Relaxed structures from a DFT study of the aqueous equilibrium [Ce(NO3)(H2O)7]²⁺ ⇌ [Ce(NO3)(OH)(H2O)6]⁺ + H⁺; ligand, in any protonation state: nitrate

They can include metastable forms and fragments. Learned potentials proposed many of the starting structures.

A dissolved species with 12 outer waters (1 Ce, 40 H, 1 N and 23 O atoms, charge +2, doublet), relaxed in B3LYP-D4 in a continuum of water:
65
pbc="F F F"
Ce -0.742 -0.12 -0.163
O -1.745 0.066 -2.706
N -1.5 -0.616 -3.74
O -1.78 -0.163 -4.855
O -0.977 -1.752 -3.621
O -3.038 -0.385 0.968
O 1.747 0.28 0.71
O -0.269 -1.937 1.531
O -0.643 1.124 2.15
O 0.572 1.62 -1.658
O -1.924 -2.351 -1.03
O 0.903 -1.63 -1.495
O -2.085 2.141 -0.31
H 1.876 0.032 1.649
H 0.16 0.874 2.663
H 0.98 2.256 -1.022
H -2.061 2.507 -1.219
H -1.641 -2.408 -1.964
H 1.827 -1.282 -1.571
H -0.354 -1.876 2.51
H -3.079 -0.353 1.947
H 0.525 -1.691 -2.393
H -1.617 2.811 0.236
H -0.496 -2.86 1.283
H -1.571 -3.158 -0.582
H 2.46 -0.134 0.176
H -0.061 2.146 -2.191
H -3.667 -1.078 0.664
H -0.579 2.099 1.999
O -0.804 -4.37 0.399
H 0.052 -4.555 -0.068
H -1.186 -5.221 0.66
O 1.929 3.004 0.281
H 2.05 2.07 0.568
H 2.751 3.271 -0.185
O -0.472 -1.631 4.259
H -0.586 -2.382 4.86
H -1.311 -1.112 4.282
O 1.541 0.04 3.455
H 0.967 -0.609 3.922
H 2.029 0.522 4.139
O 4.139 3.643 -1.298
H 5.033 3.53 -0.937
H 4.139 4.529 -1.694
O -2.567 0.026 3.7
H -1.913 0.611 3.243
H -3.083 0.598 4.287
O -4.56 -2.284 -0.321
H -4.786 -3.099 0.152
H -3.671 -2.453 -0.715
O 3.121 1.528 -2.871
H 2.177 1.556 -2.599
H 3.527 2.285 -2.397
O -1.598 2.806 -2.965
H -1.884 1.921 -3.265
H -1.834 3.434 -3.664
O 1.487 -4.323 -1.009
H 2.295 -4.364 -0.475
H 1.339 -3.363 -1.175
O 3.39 -0.633 -1.301
H 3.453 0.144 -1.92
H 4.179 -1.177 -1.44
O -0.468 3.705 1.318
H 0.452 3.673 0.963
H -0.545 4.515 1.844

A dissolved species (1 Ce, 11 H, 1 N and 9 O atoms, charge +1, doublet), relaxed in B3LYP-D4 in a continuum of water:
22
pbc="F F F"
Ce 0.242 -0.119 -0.252
O 1.464 2.211 0.157
N 2.321 1.849 1.015
O 3.122 2.651 1.492
O 2.315 0.637 1.357
O -1.653 1.736 -0.038
O -1.873 -1.504 -0.776
O 1.823 -0.925 -1.527
O 0.648 -2.352 1.002
O -0.492 0.78 -2.571
O -0.677 -0.002 2.237
H -2.455 1.463 0.435
H -1.348 2.533 0.424
H -1.817 -2.466 -0.66
H -2.257 -1.372 -1.658
H 2.541 -1.256 -2.076
H 0.932 -3.096 0.448
H -0.066 -2.702 1.559
H -1.397 1.119 -2.65
H -0.356 0.208 -3.343
H -0.956 0.891 2.493
H -0.061 -0.283 2.932

A dissolved species (1 Ce, 13 H, 1 N and 10 O atoms, charge +1, doublet), relaxed in B3LYP-D4 in a continuum of water:
25
pbc="F F F"
Ce -0.256 0.041 -0.225
O 0.386 -1.958 1.541
N 1.633 -1.803 1.655
O 2.298 -2.539 2.392
O 2.172 -0.877 0.998
O 0.41 1.334 2.026
O 1.734 1.573 -0.931
O -1.249 0.358 -2.206
O 1.272 -1.511 -1.721
O -1.123 2.529 -0.097
O -1.62 -2.191 -0.6
O -2.347 0.038 1.319
H 2.422 1.11 -1.435
H 1.348 -1.246 -2.651
H -1.774 -2.411 -1.532
H -3.034 -0.591 1.048
H -1.057 3.059 -0.907
H -0.125 1.057 2.787
H -1.466 1.217 -2.594
H 1.477 2.326 -1.488
H -0.621 3.018 0.574
H 1.32 1.092 2.261
H -1.183 -2.971 -0.224
H 2.182 -1.546 -1.386
H -2.798 0.894 1.394

A dissolved species (1 Ce, 9 H, 1 N and 8 O atoms, charge +1, doublet), relaxed in B3LYP-D4 in a continuum of water:
19
pbc="F F F"
Ce 0.317 0.508 -0.525
O 0.224 1.583 1.811
N -0.409 1.247 2.856
O -0.283 1.914 3.886
O -1.155 0.239 2.824
O 0.347 2.298 -1.745
O -0.554 -1.039 -2.361
O 2.671 -0.289 -1.098
O -2.148 0.283 0.145
O 0.378 -1.553 1.123
H 2.905 -1.214 -0.915
H 0.355 3.108 -2.267
H -0.087 -1.038 -3.212
H -2.097 0.151 1.114
H -0.201 -1.247 1.85
H -0.655 -1.975 -2.123
H -2.63 -0.484 -0.203
H 3.027 -0.1 -1.982
H -0.004 -2.392 0.824

A dissolved species (1 Ce, 13 H, 1 N and 10 O atoms, charge +1, doublet), relaxed in B3LYP-D4 in a continuum of water:
25
pbc="F F F"
Ce -0.257 0.057 -0.23
O 0.422 -1.962 1.485
N 1.668 -1.79 1.6
O 2.345 -2.531 2.321
O 2.191 -0.844 0.961
O 0.405 1.315 2.046
O 1.762 1.544 -0.947
O -1.238 0.401 -2.211
O 1.189 -1.559 -1.727
O -1.057 2.559 -0.077
O -1.715 -2.14 -0.537
O -2.347 0.087 1.32
H 2.555 1.04 -1.188
H 1.214 -1.321 -2.667
H -1.992 -2.288 -1.455
H -3.027 -0.543 1.033
H -0.903 3.116 -0.856
H -0.098 0.993 2.81
H -1.542 1.256 -2.544
H 1.588 2.119 -1.709
H -0.563 2.983 0.644
H 1.33 1.103 2.25
H -1.245 -2.949 -0.28
H 2.118 -1.587 -1.446
H -2.803 0.94 1.405

A dissolved species (1 Ce, 7 H, 1 N and 7 O atoms, charge +1, doublet), relaxed in B3LYP-D4 in a continuum of water:
16
pbc="F F F"
Ce -0.128 -0.105 0.141
O 2.356 -0.85 0.615
N 2.391 -0.6 1.856
O 1.34 -0.128 2.373
O 3.399 -0.808 2.522
O -0.769 -2.153 0.322
O -1.227 -0.162 -2.155
O -2.097 0.902 1.373
O 1.273 1.563 -1.262
H -2.94 0.42 1.393
H -0.836 -3.091 0.106
H -1.376 0.661 -2.648
H 0.854 1.959 -2.044
H 2.133 1.237 -1.573
H -2.33 1.835 1.235
H -2.043 -0.68 -2.254

A dissolved species (1 Ce, 5 H, 1 N and 6 O atoms, charge +1, doublet), relaxed in B3LYP-D4 in a continuum of water:
13
pbc="F F F"
Ce 0.234 0.309 0.1
O -0.219 -0.418 -2.397
N -1.092 0.461 -2.659
O -1.375 1.275 -1.731
O -1.636 0.522 -3.754
O 0.95 -2.099 0.366
O -1.009 0.779 2.267
O 2.048 1.479 0.068
H 1.591 -2.35 1.052
H 0.277 -2.799 0.364
H -0.514 0.716 3.101
H -1.846 0.312 2.425
H 2.589 1.814 0.798

A dissolved species (1 Ce, 7 H, 1 N and 7 O atoms, charge +1, doublet), relaxed in B3LYP-D4 in a continuum of water:
16
pbc="F F F"
Ce -0.369 0.007 0.332
O -1.41 -1.316 -1.709
N -1.118 -2.487 -1.329
O -1.404 -3.47 -2.004
O -0.517 -2.595 -0.222
O 1.687 0.015 -1.29
O -0.201 2.453 -0.301
O -2.221 0.353 1.375
O 1.342 -0.239 2.196
H 1.497 -0.126 -2.232
H 2.283 0.781 -1.264
H -0.657 3.122 0.235
H 0.654 2.844 -0.543
H -3.076 0.547 1.776
H 2.281 -0.154 1.963
H 1.229 0.265 3.018

A dissolved species (1 Ce, 7 H, 1 N and 7 O atoms, charge +1, doublet), relaxed in B3LYP-D4 in a continuum of water:
16
pbc="F F F"
Ce 0.03 0.014 -0.431
O -1.593 1.409 -1.98
N -2.686 1.127 -1.406
O -3.755 1.566 -1.815
O -2.622 0.373 -0.394
O -0.41 -1.578 1.49
O 0.148 -1.746 -1.668
O 2.539 0.304 -0.677
O 0.677 1.527 1.591
H -0.063 -2.483 1.434
H -0.22 -1.278 2.393
H 0.391 -2.613 -2.015
H 3.022 0.826 -0.015
H 3.096 -0.47 -0.862
H 1.461 1.294 2.114
H -0.015 1.726 2.242

A dissolved species (1 Ce, 11 H, 1 N and 9 O atoms, charge +1, doublet), relaxed in B3LYP-D4 in a continuum of water:
22
pbc="F F F"
Ce -0.049 0.441 -0.551
O -1.664 -1.463 -1.281
N -2.026 -2.527 -0.702
O -1.531 -2.823 0.415
O -2.861 -3.262 -1.238
O 1.118 -1.817 0.135
O -1.122 2.548 0.496
O 2.263 0.363 -1.653
O -0.613 1.437 -2.411
O 1.609 1.332 1.254
O -1.349 -0.244 1.63
H 2.389 0.779 1.419
H -0.866 1.899 -3.218
H 3.017 0.024 -1.146
H 1.699 -1.77 0.91
H -0.895 3.388 0.065
H -1.441 -1.211 1.515
H 2.581 1.172 -2.085
H 0.353 -2.361 0.41
H -0.86 -0.125 2.46
H -0.991 2.702 1.445
H 1.238 1.518 2.131

A dissolved species (1 Ce, 9 H, 1 N and 8 O atoms, charge +1, doublet), relaxed in B3LYP-D4 in a continuum of water:
19
pbc="F F F"
Ce 0.281 -0.022 0.417
O 0.535 -0.913 -2.027
N 0.062 -0.548 -3.141
O -0.098 -1.383 -4.04
O -0.23 0.656 -3.326
O 0.434 2.057 -1.067
O -1.559 -1.771 0.019
O 2.287 -0.851 0.634
O -0.408 -0.784 2.791
O 0.837 1.962 1.97
H -0.172 2.788 -0.869
H 0.17 1.709 -1.953
H -1.818 -1.927 -0.903
H -2.388 -1.733 0.523
H 2.64 -1.679 0.279
H -0.422 -1.746 2.921
H -1.275 -0.474 3.1
H 0.466 2.833 1.757
H 0.657 1.828 2.915

A dissolved species (1 Ce, 11 H, 1 N and 9 O atoms, charge +1, doublet), relaxed in B3LYP-D4 in a continuum of water:
22
pbc="F F F"
Ce 0.02 -0.125 -0.317
O -0.042 1.982 1.435
N -0.361 1.335 2.469
O -0.527 0.089 2.348
O -0.507 1.895 3.556
O 0.23 2.095 -1.662
O -1.747 -1.995 0.116
O 0.323 -1.147 -2.218
O 2.505 0.6 -0.121
O -2.384 0.86 -0.51
O 1.352 -1.958 0.981
H 0.797 2.063 -2.449
H 0.541 2.861 -1.154
H -1.383 -2.894 0.08
H -2.187 -1.935 0.979
H 0.438 -1.617 -3.051
H 3.146 -0.115 0.017
H 2.86 1.127 -0.854
H -2.465 1.659 -1.055
H -3.07 0.255 -0.834
H 1.563 -2.755 0.469
H 0.897 -2.28 1.776

A dissolved species (1 Ce, 13 H, 1 N and 10 O atoms, charge +1, doublet), relaxed in B3LYP-D4 in a continuum of water:
25
pbc="F F F"
Ce -0.212 0.016 -0.107
O 0.473 -2.015 1.536
N 1.707 -1.786 1.689
O 2.397 -2.493 2.426
O 2.2 -0.813 1.062
O 0.264 1.238 2.168
O 1.741 1.608 -0.766
O -1.198 0.687 -2.051
O 1.242 -1.441 -1.725
O -1.239 2.538 -0.17
O -1.646 -2.093 -0.715
O -2.359 -0.091 1.359
H 2.625 1.222 -0.654
H 1.29 -1.104 -2.634
H -1.405 -2.463 -1.579
H -3.188 -0.281 0.892
H -1.479 2.248 -1.079
H 1.204 1.218 2.407
H -1.704 0.113 -2.642
H 1.71 1.903 -1.691
H -0.568 3.228 -0.288
H 0.02 2.177 2.169
H -1.494 -2.816 -0.085
H 2.163 -1.493 -1.423
H -2.543 0.693 1.901

A dissolved species (1 Ce, 9 H, 1 N and 8 O atoms, charge +1, doublet), relaxed in B3LYP-D4 in a continuum of water:
19
pbc="F F F"
Ce -0.011 0.273 -0.078
O -2.595 0.56 0.492
N -3.027 0.528 -0.695
O -2.171 0.361 -1.612
O -4.221 0.652 -0.948
O -0.282 -0.057 2.455
O 2.438 -0.08 0.6
O 0.832 -0.269 -2.442
O 0.079 -2.354 -0.033
O 0.41 2.4 -0.069
H -1.101 0.281 2.852
H 2.666 -0.923 1.025
H 0.302 0.08 -3.177
H 0.729 3.309 -0.021
H 0.649 -2.8 -0.68
H 2.87 0.605 1.134
H 0.434 0.255 3.032
H 0.252 -2.799 0.812
H 1.749 -0.021 -2.646

A dissolved species (1 Ce, 7 H, 1 N and 7 O atoms, charge +1, doublet), relaxed in B3LYP-D4 in a continuum of water:
16
pbc="F F F"
Ce 0.176 -0.239 0.15
O 1.663 1.553 1.381
N 0.827 1.902 2.266
O -0.295 1.319 2.251
O 1.094 2.762 3.096
O 2.228 -0.175 -1.388
O -1.055 0.2 -2.05
O -2.292 -0.537 0.793
O 0.687 -2.237 0.836
H 2.354 -0.897 -2.024
H 2.393 0.642 -1.887
H -0.611 -0.028 -2.883
H -1.968 -0.115 -2.144
H -2.881 0.232 0.729
H -2.777 -1.269 0.378
H 0.457 -3.113 0.495

A dissolved species (1 Ce, 15 H, 1 N and 11 O atoms, charge +1, doublet), relaxed in B3LYP-D4 in a continuum of water:
28
pbc="F F F"
Ce -0.318 0.042 0.058
O 2.171 -0.997 0.68
N 3.189 -1.182 -0.033
O 3.141 -0.904 -1.263
O 4.226 -1.633 0.466
O -2.212 0.621 1.948
O 0.44 -1.6 -1.803
O -0.379 -1.996 1.684
O -1.355 2.174 0.011
O 1.494 1.392 -1.211
O -2.422 -1.354 -0.517
O -1.378 0.937 -2.303
O 0.851 1.157 2.099
H -1.807 0.778 2.814
H -2.111 1.474 1.451
H 1.405 -1.45 -1.871
H 0.083 -1.424 -2.687
H -0.861 -1.838 2.511
H 0.52 -2.244 1.956
H -0.808 2.964 0.123
H 2.171 0.717 -1.428
H 1.169 1.72 -2.064
H -2.789 -1.854 0.23
H -3.166 -0.841 -0.87
H -2.233 0.556 -2.553
H -1.585 1.671 -1.669
H 1.808 0.992 2.087
H 0.755 2.121 2.153
